Relaxed surfaces of Se3Bi2 (C2/c)

Miller indices refer to the conventional cell with roughly a = 11.1 Å, b = 11.1 Å, c = 19.7 Å, beta = 90.1°. A slab's termination, or an adsorbate's site, needn't be the most stable one. Unless it was free, the lattice is the bulk crystal's, which may come from another functional.

A (001) slab (16 Bi and 24 Se atoms), relaxed in r2SCAN+rVV10:
40
Lattice="7.6931 0 0 0.0022 7.6931 0 0 0 31.714" pbc="T T F"
Se 5.99 1.195 7.249
Se 4.073 5.138 7.242
Se 2.163 1.215 7.265
Se 0.226 5.204 7.256
Bi 0.229 2.556 8.843
Bi 4.077 2.597 8.846
Bi 2.154 6.479 8.764
Bi 5.994 6.495 8.753
Se 0.216 0.312 10.709
Se 2.155 3.973 10.719
Se 4.069 0.332 10.804
Se 6.008 3.976 10.76
Bi 2.133 1.713 12.642
Bi 6.001 1.739 12.646
Bi 0.245 5.501 12.748
Bi 4.084 5.536 12.737
Se 4.049 3.053 14.196
Se 0.22 3.14 14.265
Se 2.166 6.845 14.268
Se 6.024 6.798 14.264
Se 0.776 1.551 17.45
Se 0.729 5.409 17.446
Se 4.436 7.354 17.449
Se 4.521 3.525 17.518
Bi 2.038 3.49 18.977
Bi 2.074 7.329 18.966
Bi 5.834 1.572 19.068
Bi 5.861 5.44 19.072
Se 7.242 3.504 20.91
Se 3.598 1.566 20.954
Se 3.602 5.419 20.995
Se 7.264 7.358 21.005
Bi 4.977 3.497 22.868
Bi 5.019 7.344 22.871
Bi 1.079 1.581 22.961
Bi 1.096 5.421 22.95
Se 6.359 5.41 24.449
Se 6.378 1.583 24.465
Se 2.436 3.502 24.472
Se 2.371 7.349 24.458
